Relaxed crystal structures

LiPd (Pm-3m), relaxed in r2SCAN:
{"group": "Pm-3m", "cell": {"a": 2.96}, "sites": [["Li", "1a", 0, 0, 0], ["Pd", "1b", 0.5, 0.5, 0.5]]}
